Relaxed crystal structures

Sr2NiWO6 (P21/c), relaxed in r2SCAN+U:
{"group": "P2_1/c", "cell": {"a": 5.602, "b": 5.572, "c": 9.67, "beta": 125.44}, "sites": [["Sr", "4e", 0.2473, 0.0112, 0.7494], ["Ni", "2a", 0, 0, 0], ["W", "2d", 0.5, 0, 0.5], ["O", "4e", 0.2189, 0.2252, 0.4752], ["O", "4e", 0.2514, 0.7419, 0.4751], ["O", "4e", 0.3073, 0.0037, 0.2592]]}

Sr2NiTeO6 (P21/c), relaxed in r2SCAN+U:
{"group": "P2_1/c", "cell": {"a": 5.629, "b": 5.587, "c": 9.71, "beta": 125.49}, "sites": [["Sr", "4e", 0.2469, 0.0149, 0.7496], ["Ni", "2a", 0, 0, 0], ["Te", "2d", 0.5, 0, 0.5], ["O", "4e", 0.2124, 0.2209, 0.4719], ["O", "4e", 0.2536, 0.7381, 0.4722], ["O", "4e", 0.3133, 0.0045, 0.2597]]}
